Relaxed surfaces of TiHfC2 (R-3m)

Miller indices refer to the conventional cell with roughly a = 3.2 Å, c = 15.5 Å. A slab's termination, or an adsorbate's site, needn't be the most stable one. Unless it was free, the lattice is the bulk crystal's, which may come from another functional.

A (10-14) slab (8 C, 4 Hf and 4 Ti atoms), relaxed in r2SCAN:
16
Lattice="3.1819 0 0 0 6.3434 0 0 0 21.81" pbc="T T F"
C 0 3.226 7.504
Hf 1.591 1.571 7.57
C 0 6.282 7.556
Ti 1.591 4.773 7.674
Ti 0 0.011 9.802
C 1.591 1.534 9.797
Hf 0 3.163 9.793
C 1.591 4.811 9.756
C 0 0.062 12.013
Ti 1.591 1.585 12.008
Hf 1.591 4.777 12.017
C 0 3.129 12.054
Ti 0 3.166 14.137
Hf 0 0.025 14.24
C 1.591 1.658 14.254
C 1.591 4.713 14.306

A (10-14) slab with H added as an adsorbate (16 C, 1 H, 8 Hf and 8 Ti atoms), relaxed in r2SCAN with the first 16 atoms held:
33
Lattice="-6.3637 0 0 -3.1819 -6.3434 0 0 0 21.81" pbc="T T F"
Hf -7.955 -4.772 6.32
Hf -4.773 -4.772 6.32
C -6.364 -3.117 6.254
C -3.182 -3.117 6.254
C -6.364 -0.062 6.306
C -3.182 -0.062 6.306
Ti -4.773 -1.57 6.424
Ti -1.591 -1.57 6.424
C -7.955 -4.809 8.547
C -4.773 -4.809 8.547
Hf -6.364 -3.181 8.543
Hf -3.182 -3.181 8.543
C -4.773 -1.533 8.506
C -1.591 -1.533 8.506
Ti -6.364 -6.332 8.552
Ti -3.182 -6.332 8.552
Ti -7.955 -4.753 10.74
Ti -4.773 -4.767 10.734
C -6.358 -6.283 10.778
C -3.188 -6.283 10.778
C -6.366 -3.212 10.813
C -3.18 -3.212 10.813
Hf -4.773 -1.562 10.756
Hf -1.591 -1.572 10.774
Ti -6.318 -3.197 12.863
Ti -3.227 -3.197 12.863
Hf -6.39 -6.284 12.976
Hf -3.155 -6.284 12.976
C -7.955 -4.686 13.018
C -4.773 -4.674 13.007
C -4.773 -1.63 13.056
C -1.591 -1.62 13.102
H -1.591 -1.89 14.186

A (10-14) slab with Cl added as an adsorbate (16 C, 1 Cl, 8 Hf and 8 Ti atoms), relaxed in r2SCAN with the first 16 atoms held:
33
Lattice="-6.3637 0 0 -3.1819 -6.3434 0 0 0 21.81" pbc="T T F"
Hf -7.955 -4.772 6.32
Hf -4.773 -4.772 6.32
C -6.364 -3.117 6.254
C -3.182 -3.117 6.254
C -6.364 -0.062 6.306
C -3.182 -0.062 6.306
Ti -4.773 -1.57 6.424
Ti -1.591 -1.57 6.424
C -7.955 -4.809 8.547
C -4.773 -4.809 8.547
Hf -6.364 -3.181 8.543
Hf -3.182 -3.181 8.543
C -4.773 -1.533 8.506
C -1.591 -1.533 8.506
Ti -6.364 -6.332 8.552
Ti -3.182 -6.332 8.552
C -3.182 -6.279 10.722
C -6.364 -6.287 10.771
Ti -7.978 -4.771 10.785
Ti -4.749 -4.771 10.785
C -6.364 -3.204 10.796
C -3.182 -3.222 10.8
Hf -4.787 -1.553 10.786
Hf -1.577 -1.553 10.786
C -7.934 -4.686 12.948
C -4.794 -4.687 12.948
Ti -6.364 -3.203 12.883
Ti -3.182 -3.164 12.895
Hf -6.364 -6.326 13.013
C -4.75 -1.654 13.028
C -1.614 -1.654 13.028
Hf -3.182 -6.334 13.263
Cl -3.178 -6.236 15.649

A (10-14) slab with Cl added as an adsorbate (16 C, 1 Cl, 8 Hf and 8 Ti atoms), relaxed in r2SCAN with the first 16 atoms held:
33
Lattice="-6.3637 0 0 -3.1819 -6.3434 0 0 0 21.81" pbc="T T F"
Hf -7.955 -4.772 6.32
Hf -4.773 -4.772 6.32
C -6.364 -3.117 6.254
C -3.182 -3.117 6.254
C -6.364 -0.062 6.306
C -3.182 -0.062 6.306
Ti -4.773 -1.57 6.424
Ti -1.591 -1.57 6.424
C -7.955 -4.809 8.547
C -4.773 -4.809 8.547
Hf -6.364 -3.181 8.543
Hf -3.182 -3.181 8.543
C -4.773 -1.533 8.506
C -1.591 -1.533 8.506
Ti -6.364 -6.332 8.552
Ti -3.182 -6.332 8.552
C -6.362 -6.283 10.772
C -3.184 -6.283 10.772
Ti -7.955 -4.768 10.783
Ti -4.773 -4.779 10.776
C -6.362 -3.213 10.787
C -3.184 -3.213 10.787
Hf -4.773 -1.552 10.775
Hf -1.591 -1.546 10.789
C -7.955 -4.616 12.873
Ti -6.357 -3.185 12.862
Ti -3.188 -3.185 12.862
C -4.773 -4.726 12.991
C -4.773 -1.736 12.963
Hf -9.526 -6.331 13.136
Hf -6.384 -6.331 13.136
C -1.591 -1.61 13.058
Cl -7.955 -6.286 15.296
